Relaxed surfaces of PdGa (P213)

Miller indices refer to the conventional cell with roughly a = 4.9 Å. A slab's termination, or an adsorbate's site, needn't be the most stable one. Unless it was free, the lattice is the bulk crystal's, which may come from another functional.

A (100) slab (12 Ga and 12 Pd atoms), relaxed in r2SCAN:
24
Lattice="4.9047 0 0 0 4.9047 0 0 0 27.6018" pbc="T T F"
Ga 0.761 1.848 7.365
Pd 1.641 4.247 7.363
Ga 4.068 4.173 8.006
Pd 3.191 1.743 8.175
Pd 0.695 0.716 9.676
Ga 1.728 3.216 9.724
Ga 3.223 0.759 10.569
Pd 4.225 3.159 10.631
Ga 0.778 1.682 12.139
Pd 1.777 4.196 12.083
Ga 4.169 4.142 13.013
Pd 3.174 1.753 13.085
Pd 0.722 0.699 14.517
Ga 1.717 3.215 14.589
Ga 3.23 0.77 15.463
Pd 4.229 3.161 15.519
Ga 0.771 1.693 17.033
Pd 1.773 4.198 16.971
Pd 3.147 1.737 17.926
Ga 4.18 4.141 17.878
Pd 0.738 0.709 19.427
Ga 1.616 3.184 19.596
Ga 3.213 0.604 20.237
Pd 4.093 3.11 20.239

A (210) slab (20 Ga and 20 Pd atoms), relaxed in r2SCAN:
40
Lattice="4.9047 0 0 0 10.9673 0 0 0 23.7431" pbc="T T F"
Ga 0.673 8.758 7.172
Pd 1.735 3.38 7.291
Ga 1.862 0.842 7.498
Ga 4.144 2.597 7.484
Pd 0.699 6.258 7.468
Ga 3.175 5.472 7.583
Pd 3.126 8.035 7.674
Pd 4.272 10.903 7.841
Ga 0.719 4.451 9.334
Pd 1.777 10.036 9.347
Pd 0.691 1.887 9.593
Ga 1.67 7.339 9.596
Ga 4.167 9.14 9.729
Pd 3.134 3.615 9.863
Pd 4.154 6.431 9.985
Ga 3.216 1.056 10.077
Ga 0.784 0.064 11.536
Pd 1.737 5.65 11.497
Pd 0.729 8.461 11.712
Ga 1.679 2.942 11.83
Ga 4.131 4.735 11.913
Pd 3.182 10.184 12.031
Pd 4.189 2.027 12.246
Ga 3.236 7.613 12.207
Ga 0.763 6.621 13.666
Pd 1.701 1.246 13.758
Pd 0.682 4.062 13.88
Ga 1.715 9.505 14.014
Ga 4.123 0.338 14.147
Pd 3.144 5.79 14.15
Ga 3.171 3.227 14.409
Pd 4.23 8.608 14.396
Pd 1.82 7.741 15.902
Pd 0.674 10.61 16.069
Ga 0.723 2.206 16.16
Ga 4.315 6.835 16.245
Pd 3.151 1.419 16.275
Ga 1.691 5.08 16.259
Pd 4.187 4.297 16.452
Ga 3.125 9.887 16.571

A (110) slab (12 Ga and 12 Pd atoms), relaxed in r2SCAN:
24
Lattice="4.9047 0 0 0 6.9364 0 0 0 24.2391" pbc="T T F"
Ga 1.755 1.545 7.221
Pd 4.213 0.989 7.874
Ga 0.665 5.747 7.863
Pd 3.114 5.268 8.552
Pd 0.723 3.412 8.77
Ga 3.231 2.875 9.374
Pd 1.756 0.709 9.623
Ga 4.158 6.936 10.203
Ga 1.685 5.142 10.603
Ga 0.754 2.374 11.258
Pd 4.203 4.466 11.265
Pd 3.172 1.769 11.937
Pd 0.72 6.901 12.302
Pd 1.751 4.205 12.974
Ga 3.207 6.297 12.981
Ga 4.138 3.529 13.636
Ga 1.706 1.735 14.036
Pd 4.208 1.025 14.617
Ga 0.779 5.796 14.865
Pd 3.176 5.258 15.469
Pd 0.662 3.402 15.687
Pd 1.76 0.745 16.365
Ga 3.117 2.923 16.376
Ga 4.207 0.189 17.018

A (201) slab (20 Ga and 20 Pd atoms), relaxed in r2SCAN:
40
Lattice="4.9047 0 0 0 10.9673 0 0 0 25.6549" pbc="T T F"
Ga 0.68 0.112 7.468
Ga 1.764 6.851 7.933
Pd 3.158 10.712 8.13
Pd 1.675 2.253 8.398
Pd 4.215 6.462 8.75
Ga 4.083 1.956 8.947
Pd 0.726 9.037 8.907
Ga 0.759 4.454 9.293
Ga 3.239 8.703 9.633
Ga 1.709 0.28 10.113
Pd 3.157 4.087 10.17
Pd 1.75 6.72 10.495
Pd 4.214 10.837 10.927
Pd 0.699 2.504 11.055
Ga 4.149 6.235 11.263
Ga 0.743 8.824 11.558
Ga 3.215 2.15 11.905
Ga 1.721 4.707 12.193
Pd 3.157 8.474 12.377
Pd 1.784 0.151 12.646
Pd 4.236 4.236 13.009
Pd 0.704 6.88 13.278
Ga 4.173 10.647 13.462
Ga 0.763 2.237 13.75
Ga 3.196 6.53 14.097
Ga 1.697 9.119 14.392
Pd 3.151 1.883 14.599
Pd 1.762 4.517 14.727
Pd 4.203 8.634 15.16
Pd 0.705 0.3 15.485
Ga 4.161 4.107 15.542
Ga 0.787 6.651 16.022
Ga 3.212 10.9 16.362
Ga 1.631 2.431 16.708
Pd 3.178 6.318 16.748
Pd 1.763 8.892 16.904
Pd 4.128 2.134 17.257
Pd 0.705 4.642 17.525
Ga 4.216 8.503 17.722
Ga 3.132 4.275 18.187
